Relaxed structures from a DFT study of an O vacancy near the interface of amorphous Al2O3 on amorphous InGaZn4O7

They can include metastable forms and reference structures, such as a clean host or a free molecule. Learned potentials proposed many of the starting structures, and made any amorphous part.

A reaction's end (Al52Ga11H2In11O154Zn44, charge +2), relaxed in r2SCAN:
274
Lattice="11 0 0 0 11 0 0 0 25.5228" pbc="T T T"
Al 3.606 1.316 0.053
Zn 3.621 4.318 0.065
Zn 2.434 6.797 0.099
Zn 0.546 1.315 0.221
O 5.609 3.9 0.15
Al 10.69 4.574 0.327
O 8.5 7.62 0.268
Zn 4.929 9.177 0.266
In 7.466 5.626 0.44
Ga 6.697 0.48 0.545
Zn 10.578 7.885 0.475
O 6.919 9.65 0.636
O 3.161 8.787 0.757
Zn 8.633 2.336 1.447
O 2.953 5.558 1.405
O 3.972 1.886 1.689
O 10.427 1.595 1.85
O 6.172 6.824 1.774
O 6.905 1.399 2.127
O 7.786 4.091 2.057
O 10.77 4.531 2.134
O 0.777 7.633 2.164
In 7.829 8.427 2.152
In 5.695 3.21 2.308
Zn 4.205 6.519 2.49
Zn 1.291 5.768 2.552
H 6.402 6.305 2.564
Zn 2.306 8.915 2.592
Zn 10.768 10.936 2.832
H 8.526 6.715 2.864
O 9.574 9.388 2.93
O 1.699 10.713 2.959
Ga 3.061 0.975 3.062
Zn 0.35 2.807 3.172
O 4.876 4.922 3.357
O 3.767 7.987 3.62
O 6.969 9.582 3.617
In 8.989 4.825 3.668
Zn 10.596 7.851 3.737
O 4.434 0.022 3.815
O 2.182 2.474 3.779
Zn 6.326 0.665 3.876
O 5.547 2.553 4.374
O 1.979 5.516 4.406
Zn 5.278 8.998 4.452
Ga 8.649 10.054 4.586
O 10.233 3.377 4.715
In 3.405 3.87 4.719
O 10.286 0.187 4.792
Zn 5.719 5.772 4.935
O 9.999 6.282 4.908
O 0.964 8.424 5.003
Zn 2.621 7.348 5.125
O 7.588 5.07 5.269
O 7.672 0.447 5.353
Zn 0.955 10.357 5.412
O 6.37 7.43 5.564
O 9.02 8.602 5.646
Zn 4.314 0.546 5.706
In 0.418 4.872 5.743
Zn 9.472 1.614 5.921
Ga 8.143 6.907 5.918
O 4.657 4.659 6.131
O 2.472 0.289 6.182
In 6.478 3.248 6.199
O 5.083 9.791 6.204
O 1.889 3.631 6.636
In 10.732 7.996 6.777
O 3.318 7.763 6.857
Zn 6.66 10.835 6.934
O 5.418 1.487 7.028
Zn 1.587 1.7 7.052
O 8.23 2.485 7.134
Zn 5.416 8.207 7.288
O 0.614 6.182 7.425
Zn 2.877 9.634 7.421
O 0.787 9.611 7.457
O 10.756 1.544 7.57
O 8.846 7.012 7.703
Zn 4.714 5.12 8.025
O 6.283 4.048 8.212
Zn 2.404 6.811 8.231
O 6.779 9.593 8.402
Zn 9.748 2.91 8.539
Ga 2.008 3.876 8.521
O 5.638 6.765 8.537
Zn 4.278 1.227 8.588
Zn 0.086 10.94 8.674
Zn 7.046 2.373 8.804
O 2.6 2.16 8.881
Zn 7.306 5.633 8.914
O 3.886 10.34 8.925
Zn 10.274 5.745 8.967
O 3.141 5.16 9.142
O 8.816 4.503 9.321
In 8.366 8.56 9.271
O 0.422 4.038 9.399
O 9.567 10.199 9.678
O 2.327 7.798 9.816
O 5.742 1.405 9.93
O 8.609 2.072 10.065
Zn 5.703 10.244 10.066
O 10.424 7.204 10.224
O 1.194 0.022 10.276
O 7.541 7.063 10.436
Zn 5.531 7.291 10.401
In 2.861 9.641 10.694
Ga 8.588 0.402 10.816
In 2.182 1.737 10.993
Ga 1.071 7.308 11.037
Ga 8.45 3.701 11.109
Zn 3.471 5.133 11.246
O 4.775 8.854 11.235
O 6.623 3.938 11.304
O 7.258 10.265 11.253
Ga 5.441 2.497 11.378
Zn 0.438 4.418 11.376
Zn 10.818 10.043 11.44
O 3.738 3.214 11.507
O 3.534 0.344 11.787
O 9.634 4.964 11.821
Zn 8.994 6.95 11.759
O 4.95 6.156 11.939
O 1.705 5.81 12.017
O 1.21 8.844 12.04
O 9.763 0.445 12.212
O 0.735 2.683 12.153
O 9.421 8.658 12.632
Zn 6.48 5.317 12.756
O 8.454 2.669 12.858
Zn 4.737 7.856 12.976
Zn 7.761 9.585 13.003
O 5.67 1.623 13.094
Ga 10.188 2.017 13.141
Al 4.151 0.544 13.398
O 8.013 6.236 13.592
Zn 0.021 8.587 13.687
Zn 9.674 5.284 13.787
O 3.011 7.541 13.86
Zn 4.309 3.289 14.021
Al 2.002 6.088 14.011
Ga 7.117 2.435 14.095
Zn 1.586 2.682 14.139
O 6.352 8.32 14.078
O 2.712 4.44 14.201
O 0.216 6.667 14.212
O 3.219 1.678 14.263
O 6.178 4.08 14.306
O 4.233 9.985 14.3
O 0.224 1.244 14.4
O 10.502 3.711 14.376
O 7.214 10.636 14.572
O 1.239 9.621 14.83
Al 2.863 8.929 14.923
Al 7.576 7.312 14.954
Al 5.792 9.755 15.214
Al 0.363 10.995 15.542
O 7.795 1.889 15.74
O 9.045 7.82 15.833
Al 8.126 0.181 15.948
O 9.708 10.418 15.941
Al 5.884 4.772 16.033
O 4.345 5.704 15.983
O 1.822 6.026 15.975
Al 0.173 6.711 16.042
O 4.578 3.254 16.128
Al 10.737 3.76 16.095
Al 2.959 4.442 16.115
O 1.48 3.261 16.238
O 6.837 6.359 16.219
O 5.319 0.161 16.509
O 10.089 5.407 16.561
O 3.187 8.425 16.576
O 6.349 8.889 16.667
O 7.372 4.137 16.969
Al 9.722 8.966 16.961
O 0.892 0.52 17.056
Al 4.816 1.78 17.065
O 0.32 8.191 17.06
O 9.838 2.842 17.232
Al 3.487 6.508 17.369
Al 1.593 1.994 17.501
Al 7.941 2.517 17.508
Al 8.515 5.374 17.497
O 7.721 0.014 17.702
Al 6.41 7.454 17.771
Al 1.911 8.659 17.799
O 3.263 1.534 17.909
O 3.06 4.734 17.901
Al 6.061 10.234 17.922
O 6.139 2.313 18.188
O 4.998 6.576 18.417
O 7.759 6.589 18.557
O 2.394 7.201 18.607
O 9.462 9.428 18.668
O 2.18 10.028 18.839
O 1.074 2.925 18.914
O 8.762 1.894 19.094
Al 10.173 3.063 19.084
O 9.16 4.571 19.065
O 5.995 8.827 19.058
Al 8.919 0.132 19.223
Al 3.287 0.343 19.219
O 5.044 0.105 19.267
Al 2.482 4.168 19.427
Al 5.706 3.094 19.69
O 6.424 4.683 20.042
Al 5.17 5.932 20.049
O 3.901 3.096 20.073
O 1.127 5.266 20.058
Al 8.167 5.607 20.114
Al 9.973 8.505 20.072
O 0.698 8.391 20.181
O 10.664 0.226 20.278
Al 1.996 6.946 20.307
Al 1.171 10.123 20.419
O 9.294 6.995 20.463
Al 5.021 8.647 20.527
O 3.555 5.583 20.628
O 7.743 10.811 20.564
Al 6.075 0.334 20.745
O 2.445 0.407 20.798
O 10.505 3.005 20.95
O 3.29 8.348 20.957
O 5.854 2.036 21.113
O 5.824 7.163 21.177
Al 0.581 4.316 21.402
O 5.31 9.995 21.623
Al 10.729 1.4 21.673
O 9.481 9.174 21.676
Al 4.202 2.603 21.805
O 8.371 5.493 21.999
O 2.192 3.737 22.064
O 1.806 6.62 22.126
Al 8.994 7.251 22.183
Al 8.356 10.467 22.245
O 0.939 10.043 22.392
Al 3.269 5.333 22.48
Al 2.334 0.3 22.589
O 9.238 1.08 22.565
Al 2.934 8.08 22.708
O 3.957 1.132 22.799
O 4.684 4.053 22.771
O 1.059 1.603 22.948
O 10.813 4.776 22.955
Al 5.918 7.22 23.045
O 6.819 0.316 23.066
O 7.612 7.841 23.051
O 4.163 6.841 23.16
Al 8.996 4.496 23.259
O 10.386 7.462 23.285
Al 5.07 10.596 23.317
O 7.551 3.335 23.374
Al 10.562 9.285 23.369
O 3.262 9.831 23.494
Al 7.907 1.625 23.579
Al 0.768 6.345 23.62
Al 1.658 3.241 23.78
Al 6.018 4.155 23.903
O 8.896 9.886 23.937
O 2.308 5.099 24.109
O 6.433 5.839 24.142
O 5.757 8.861 24.08
O 1.882 7.879 24.183
Al 7.657 8.8 24.573
O 3.061 2.713 24.747
Al 2.054 9.547 24.989
O 0.443 3.155 25.141
O 9.096 4.668 25.054
O 0.241 9.525 25.098
O 5.032 0.298 25.166
O 8.045 1.462 25.311
O 0.353 6.141 25.422
O 2.161 0.296 25.494

A reaction's end (Al52Ga11H2In11O154Zn44, charge +2), relaxed in r2SCAN:
274
Lattice="11 0 0 0 11 0 0 0 25.5228" pbc="T T T"
O 2.186 0.305 0.023
Zn 2.507 6.776 0.017
Al 3.642 1.313 0.053
Zn 3.636 4.319 0.079
O 5.63 3.954 0.156
Al 10.64 4.638 0.176
Zn 0.614 1.375 0.337
O 8.552 7.61 0.257
Zn 5.072 8.632 0.345
Zn 10.569 7.916 0.418
Ga 6.692 0.457 0.515
In 7.329 5.654 0.479
O 7.035 9.672 0.6
O 3.185 8.739 0.73
O 3.024 5.602 1.402
O 5.976 7.118 1.373
Zn 8.653 2.274 1.467
O 3.979 1.879 1.709
O 10.448 1.575 1.929
O 10.585 4.919 2.025
H 10.331 5.859 1.981
O 6.907 1.359 2.123
O 7.773 4.045 2.072
In 7.702 8.323 2.112
O 0.695 7.604 2.2
In 5.708 3.173 2.324
Zn 4.466 6.497 2.427
Zn 2.331 8.84 2.53
Zn 1.488 5.827 2.573
Zn 10.747 10.782 2.739
H 8.328 6.649 2.85
O 1.698 10.634 2.927
Ga 3.067 0.908 3.034
O 9.481 9.358 3.014
O 4.859 4.854 3.371
O 3.734 7.889 3.605
O 6.85 9.509 3.587
In 8.846 4.739 3.75
Zn 0.273 2.158 3.775
Zn 10.566 7.837 3.793
O 4.424 10.966 3.821
Zn 6.313 0.638 3.854
O 2.212 2.348 3.879
O 5.589 2.487 4.4
O 1.953 5.49 4.429
Zn 5.152 8.983 4.437
Ga 8.445 9.881 4.543
O 10.559 0.478 4.709
O 10.194 3.434 4.742
In 3.375 3.841 4.732
Zn 5.715 5.756 4.911
O 9.881 6.275 4.894
O 0.935 8.403 5.049
Zn 2.61 7.328 5.135
O 7.738 0.367 5.338
O 7.539 5 5.374
Zn 1.013 10.345 5.384
O 6.395 7.393 5.582
Zn 4.325 0.544 5.701
In 0.374 4.896 5.742
O 9.01 8.623 5.716
Zn 9.415 1.443 6.03
Ga 8.154 6.875 5.962
O 4.637 4.638 6.128
O 2.505 0.274 6.222
In 6.448 3.224 6.237
O 5.097 9.77 6.199
O 1.835 3.615 6.634
O 3.319 7.754 6.858
In 10.726 8.028 6.85
O 5.42 1.446 7.05
Zn 6.653 10.814 6.953
Zn 1.568 1.673 7.061
O 8.186 2.397 7.174
Zn 5.437 8.178 7.279
O 0.602 6.187 7.418
Zn 2.894 9.623 7.44
O 0.799 9.638 7.466
O 10.738 1.516 7.605
O 8.873 7.01 7.733
Zn 4.687 5.104 8.018
O 6.239 4.007 8.249
Zn 2.403 6.802 8.232
O 6.773 9.562 8.409
Ga 1.978 3.866 8.514
O 5.621 6.74 8.549
Zn 4.26 1.216 8.604
Zn 9.728 2.893 8.555
Zn 0.097 10.929 8.716
Zn 7.026 2.337 8.836
O 2.581 2.152 8.884
O 3.884 10.329 8.95
Zn 7.253 5.587 8.973
Zn 10.241 5.738 8.97
O 3.114 5.148 9.139
O 8.791 4.483 9.323
In 8.352 8.547 9.317
O 0.393 4.037 9.393
O 9.567 10.185 9.692
O 2.3 7.805 9.806
O 5.723 1.381 9.956
O 8.6 2.057 10.087
Zn 5.689 10.229 10.076
O 10.403 7.199 10.228
O 1.19 0.017 10.314
Zn 5.507 7.282 10.408
O 7.519 7.036 10.459
In 2.852 9.631 10.718
Ga 8.582 0.384 10.827
In 2.182 1.734 11.008
Ga 1.054 7.302 11.036
Ga 8.443 3.688 11.125
O 4.763 8.842 11.25
O 7.265 10.22 11.239
O 6.615 3.935 11.306
Zn 3.457 5.127 11.252
Ga 5.431 2.494 11.389
Zn 0.428 4.414 11.373
O 3.729 3.21 11.504
Zn 10.809 10.039 11.474
O 3.533 0.337 11.799
O 9.626 4.958 11.824
Zn 8.982 6.939 11.779
O 4.936 6.145 11.947
O 1.695 5.806 12.012
O 1.202 8.829 12.049
O 0.722 2.681 12.149
O 9.74 0.435 12.236
O 9.417 8.652 12.639
Zn 6.474 5.316 12.761
O 8.45 2.671 12.866
Zn 4.74 7.845 12.993
Zn 7.758 9.583 13.015
O 5.669 1.621 13.1
Ga 10.183 2.015 13.15
Al 4.151 0.542 13.408
O 8.011 6.231 13.598
Zn 0.015 8.578 13.701
Zn 9.672 5.274 13.795
O 3.007 7.539 13.862
Zn 4.307 3.291 14.037
Al 1.998 6.087 14.018
Ga 7.112 2.437 14.102
Zn 1.583 2.684 14.145
O 6.353 8.322 14.086
O 2.706 4.439 14.2
O 0.211 6.66 14.211
O 3.218 1.681 14.265
O 6.175 4.082 14.309
O 4.234 9.985 14.31
O 0.236 1.236 14.389
O 10.5 3.701 14.381
O 7.209 10.645 14.572
O 1.239 9.618 14.83
Al 2.863 8.927 14.927
Al 7.579 7.313 14.959
Al 5.793 9.762 15.228
Al 0.366 10.994 15.54
O 7.798 1.896 15.739
O 9.058 7.816 15.827
Al 8.129 0.188 15.947
O 9.708 10.418 15.927
Al 5.883 4.777 16.038
O 4.34 5.705 15.98
O 1.817 6.025 15.974
Al 0.168 6.713 16.045
O 4.577 3.257 16.13
Al 10.737 3.756 16.102
Al 2.953 4.444 16.122
O 1.48 3.259 16.241
O 6.831 6.366 16.218
O 5.321 0.163 16.522
O 10.087 5.404 16.557
O 3.191 8.424 16.577
O 6.38 8.905 16.673
O 7.373 4.141 16.966
Al 9.726 8.971 16.955
O 0.891 0.522 17.053
Al 4.817 1.785 17.069
O 0.324 8.195 17.059
O 9.838 2.838 17.236
Al 3.491 6.512 17.369
Al 1.594 1.993 17.509
Al 7.939 2.517 17.516
Al 8.517 5.375 17.496
O 7.73 0.043 17.702
Al 6.413 7.466 17.773
Al 1.915 8.666 17.804
O 3.267 1.538 17.912
O 3.059 4.737 17.905
Al 6.076 10.252 17.941
O 6.137 2.322 18.186
O 5.003 6.582 18.41
O 7.764 6.601 18.548
O 2.397 7.203 18.602
O 9.467 9.447 18.655
O 2.197 10.04 18.833
O 1.074 2.932 18.914
O 8.757 1.914 19.108
Al 10.174 3.074 19.092
O 9.164 4.582 19.06
O 5.996 8.834 19.056
Al 8.926 0.152 19.23
Al 3.305 0.352 19.226
O 5.061 0.114 19.296
Al 2.478 4.173 19.435
Al 5.71 3.1 19.691
O 6.426 4.692 20.031
Al 5.172 5.941 20.044
Al 9.988 8.52 20.05
O 3.902 3.102 20.079
O 1.123 5.277 20.059
Al 8.173 5.627 20.104
O 0.713 8.411 20.161
O 10.671 0.253 20.265
Al 2.001 6.954 20.301
O 9.32 7.006 20.439
Al 1.176 10.146 20.409
Al 5.028 8.665 20.53
O 3.558 5.59 20.625
O 7.745 10.816 20.558
Al 6.084 0.34 20.799
O 2.448 0.428 20.79
O 3.295 8.358 20.946
O 10.51 3.026 20.955
O 5.867 2.053 21.118
O 5.829 7.174 21.166
Al 0.567 4.347 21.419
O 9.493 9.189 21.645
Al 10.742 1.42 21.674
O 5.307 9.99 21.653
Al 4.22 2.603 21.804
O 8.359 5.534 21.969
O 2.171 3.77 22.078
O 1.814 6.628 22.113
Al 9.003 7.294 22.156
Al 8.377 10.476 22.234
O 0.946 10.072 22.369
Al 3.273 5.342 22.477
Al 2.348 0.318 22.581
O 9.249 1.094 22.553
Al 2.949 8.105 22.696
O 3.957 1.15 22.794
O 4.673 4.055 22.771
O 6.841 0.313 23.042
O 1.071 1.621 22.955
O 10.782 4.809 22.974
Al 5.939 7.237 23.027
O 7.627 7.885 23.033
Al 8.936 4.544 23.248
O 4.171 6.86 23.159
O 7.544 3.336 23.343
O 10.395 7.501 23.259
Al 10.596 9.317 23.362
Al 5.084 10.573 23.378
O 3.262 9.854 23.493
Al 7.919 1.63 23.575
Al 0.771 6.395 23.59
Al 1.67 3.242 23.789
Al 6.022 4.162 23.881
O 8.942 9.906 23.92
O 2.329 5.116 24.116
O 6.463 5.837 24.073
O 5.764 8.858 24.091
O 1.886 7.904 24.151
Al 7.709 8.821 24.575
O 3.054 2.72 24.781
O 9.016 4.733 25.035
Al 2.104 9.559 25
O 5.073 0.378 25.119
O 0.28 9.542 25.102
O 0.444 3.187 25.175
O 8.044 1.484 25.308
O 0.371 6.184 25.374

A reaction's end (Al52Ga11H2In11O154Zn44, charge +2), relaxed in r2SCAN:
274
Lattice="11 0 0 0 11 0 0 0 25.5228" pbc="T T T"
Zn 3.557 4.404 0.015
Zn 0.632 1.329 0.112
O 5.56 3.928 0.141
O 8.538 7.675 0.245
Zn 2.262 6.909 0.33
Al 10.601 4.582 0.351
In 7.35 5.832 0.385
Zn 10.546 7.913 0.444
Zn 5.072 8.63 0.357
Ga 6.611 0.471 0.502
O 7.017 9.709 0.606
O 3.204 8.786 0.763
Zn 8.818 1.742 1.397
O 5.997 7.175 1.407
O 2.981 5.571 1.453
O 4.021 1.816 1.653
O 10.598 1.498 1.857
O 6.991 1.437 2.087
O 0.875 7.602 2.118
In 5.629 3.151 2.219
O 10.719 4.515 2.167
In 7.754 8.412 2.152
O 7.501 4.566 2.253
Zn 4.423 6.53 2.395
Zn 1.338 5.716 2.607
Zn 2.424 8.881 2.61
H 6.864 5.09 2.784
Zn 10.886 10.814 2.836
H 8.502 6.83 2.937
O 9.592 9.369 2.89
Ga 3.108 0.948 3.043
O 1.789 10.663 2.974
Zn 0.385 2.776 3.203
O 4.956 4.913 3.318
O 3.848 7.936 3.63
O 6.987 9.64 3.619
O 2.242 2.466 3.745
In 9.118 4.899 3.736
Zn 10.66 7.859 3.67
O 4.487 0.054 3.843
Zn 6.38 0.692 3.891
O 5.63 2.574 4.329
O 2.066 5.479 4.429
Zn 5.297 9.02 4.462
Ga 8.681 10.043 4.556
O 10.273 3.356 4.735
In 3.483 3.854 4.686
O 10.318 0.164 4.772
Zn 5.726 5.813 4.895
O 10.232 6.277 4.862
O 1.017 8.43 4.966
Zn 2.677 7.341 5.112
O 7.65 5.187 5.269
O 7.733 0.442 5.371
Zn 0.968 10.341 5.439
O 6.289 7.467 5.603
O 9.024 8.547 5.579
Zn 4.31 0.536 5.734
In 0.514 4.833 5.769
Zn 9.488 1.589 5.928
Ga 8.034 6.984 5.989
O 4.717 4.659 6.107
O 2.474 0.27 6.221
In 6.505 3.269 6.196
O 5.113 9.815 6.218
O 1.957 3.597 6.663
In 10.746 7.926 6.694
O 3.306 7.771 6.872
Zn 6.686 10.846 6.938
O 5.435 1.51 7.018
Zn 1.602 1.683 7.099
O 8.251 2.511 7.124
Zn 5.367 8.25 7.337
O 0.745 9.565 7.443
O 0.627 6.155 7.45
Zn 2.826 9.62 7.464
O 10.759 1.525 7.576
O 8.84 7.039 7.707
Zn 4.736 5.14 8.007
O 6.306 4.068 8.21
Zn 2.405 6.802 8.246
O 6.801 9.611 8.417
Zn 9.768 2.907 8.546
Ga 2.047 3.862 8.549
O 5.648 6.781 8.545
Zn 4.303 1.21 8.587
Zn 0.083 10.905 8.673
Zn 7.059 2.389 8.804
O 2.626 2.142 8.903
Zn 7.323 5.639 8.936
O 3.897 10.324 8.926
Zn 10.304 5.736 8.99
O 3.174 5.16 9.143
O 8.84 4.505 9.325
In 8.385 8.564 9.285
O 0.451 4.02 9.412
O 9.572 10.203 9.701
O 2.334 7.799 9.825
O 5.757 1.41 9.929
O 8.618 2.075 10.064
Zn 5.721 10.245 10.082
O 10.431 7.202 10.238
O 1.208 0.01 10.268
O 7.553 7.064 10.444
Zn 5.542 7.288 10.414
In 2.876 9.636 10.709
Ga 8.595 0.411 10.834
In 2.187 1.728 11.007
Ga 8.462 3.7 11.117
Ga 1.079 7.31 11.05
O 4.79 8.855 11.246
O 6.634 3.942 11.301
Zn 3.484 5.133 11.261
O 7.263 10.282 11.277
Ga 5.45 2.5 11.379
Zn 0.453 4.414 11.393
O 3.746 3.213 11.507
Zn 10.83 10.048 11.452
O 3.548 0.341 11.791
O 9.647 4.962 11.829
Zn 9.003 6.951 11.774
O 1.717 5.81 12.022
O 4.961 6.157 11.95
O 1.219 8.846 12.05
O 9.78 0.455 12.218
O 0.746 2.68 12.166
O 9.429 8.664 12.639
Zn 6.489 5.313 12.765
O 8.457 2.666 12.859
Zn 4.749 7.856 12.992
Zn 7.767 9.585 13.02
O 5.678 1.626 13.094
Ga 10.194 2.024 13.158
Al 4.166 0.542 13.403
O 8.021 6.237 13.597
Zn 0.027 8.587 13.698
Zn 9.682 5.285 13.798
O 3.018 7.541 13.867
Zn 4.315 3.288 14.032
Al 2.01 6.088 14.027
Ga 7.122 2.436 14.101
O 6.362 8.322 14.089
Zn 1.595 2.675 14.154
O 2.714 4.436 14.208
O 0.222 6.665 14.215
O 3.229 1.674 14.264
O 6.183 4.08 14.312
O 4.243 9.983 14.308
O 0.231 1.244 14.41
O 10.498 3.706 14.385
O 7.213 10.644 14.579
O 1.246 9.623 14.835
Al 2.869 8.93 14.932
Al 7.584 7.311 14.964
Al 5.799 9.758 15.232
Al 0.367 10.993 15.551
O 7.797 1.894 15.745
O 9.065 7.809 15.83
O 9.71 10.415 15.938
Al 8.13 0.186 15.954
Al 5.886 4.772 16.043
O 4.343 5.699 15.988
O 1.822 6.023 15.98
Al 0.171 6.711 16.049
O 4.58 3.25 16.134
Al 10.737 3.755 16.105
Al 2.959 4.435 16.127
O 1.481 3.254 16.243
O 6.838 6.361 16.225
O 5.319 0.158 16.527
O 10.09 5.403 16.57
O 3.194 8.425 16.581
O 6.381 8.897 16.677
O 7.372 4.138 16.976
Al 9.728 8.964 16.96
O 0.891 0.516 17.068
Al 4.818 1.781 17.077
O 0.328 8.194 17.063
O 9.836 2.837 17.239
Al 3.489 6.502 17.376
Al 1.594 1.99 17.514
Al 7.936 2.515 17.522
Al 8.515 5.372 17.509
O 7.726 0.03 17.705
Al 6.409 7.457 17.781
Al 1.92 8.661 17.809
O 3.266 1.532 17.917
O 3.056 4.728 17.91
Al 6.068 10.245 17.944
O 6.136 2.318 18.199
O 5.003 6.562 18.416
O 7.757 6.59 18.567
O 2.401 7.199 18.61
O 9.457 9.423 18.662
O 2.201 10.031 18.847
O 1.071 2.929 18.917
O 8.759 1.897 19.107
Al 10.171 3.064 19.089
O 9.154 4.568 19.071
O 5.967 8.824 19.053
Al 8.919 0.133 19.223
Al 3.301 0.352 19.238
O 5.058 0.115 19.302
Al 2.474 4.171 19.444
Al 5.701 3.08 19.711
Al 5.166 5.923 20.05
O 3.892 3.084 20.083
O 6.421 4.674 20.059
O 1.112 5.28 20.059
Al 8.165 5.604 20.129
Al 9.976 8.49 20.054
O 0.701 8.396 20.157
O 10.663 0.232 20.269
Al 1.989 6.952 20.31
Al 1.171 10.127 20.414
O 9.314 6.976 20.465
Al 4.995 8.646 20.522
O 7.738 10.787 20.549
O 3.549 5.569 20.627
Al 6.079 0.321 20.811
O 2.434 0.424 20.804
O 10.503 3.017 20.946
O 3.273 8.332 20.961
O 5.842 2.033 21.142
O 5.827 7.168 21.156
Al 0.548 4.346 21.409
O 5.274 9.972 21.641
Al 10.725 1.413 21.661
O 9.498 9.157 21.657
Al 4.175 2.589 21.815
O 8.375 5.505 22.015
O 2.154 3.74 22.056
O 1.793 6.621 22.131
Al 9.013 7.261 22.187
Al 8.383 10.454 22.217
O 0.941 10.041 22.375
O 9.223 1.089 22.523
Al 3.252 5.328 22.479
Al 2.319 0.296 22.595
Al 2.93 8.059 22.723
O 3.917 1.14 22.828
O 4.644 4.032 22.791
O 6.821 0.282 23.003
O 1.028 1.598 22.976
O 10.786 4.764 22.989
Al 5.926 7.234 23.009
O 7.625 7.873 23.046
O 4.171 6.83 23.139
Al 8.955 4.522 23.311
O 10.405 7.464 23.298
O 7.534 3.33 23.374
Al 10.595 9.285 23.366
Al 5.056 10.542 23.36
Al 7.881 1.616 23.519
O 3.252 9.808 23.483
Al 0.793 6.341 23.659
Al 1.592 3.282 23.777
Al 5.998 4.143 23.898
O 8.945 9.911 23.91
O 2.259 5.095 24.096
O 6.43 5.826 24.051
O 5.758 8.854 24.093
O 1.904 7.841 24.223
Al 7.688 8.86 24.565
O 2.956 2.746 24.807
Al 2.115 9.531 24.997
O 5.049 0.385 25.073
O 0.339 3.165 25.137
O 8.988 4.718 25.122
O 0.284 9.53 25.093
O 8.007 1.414 25.249
O 0.309 6.129 25.45
O 2.204 0.279 25.475
Al 3.619 1.329 25.506
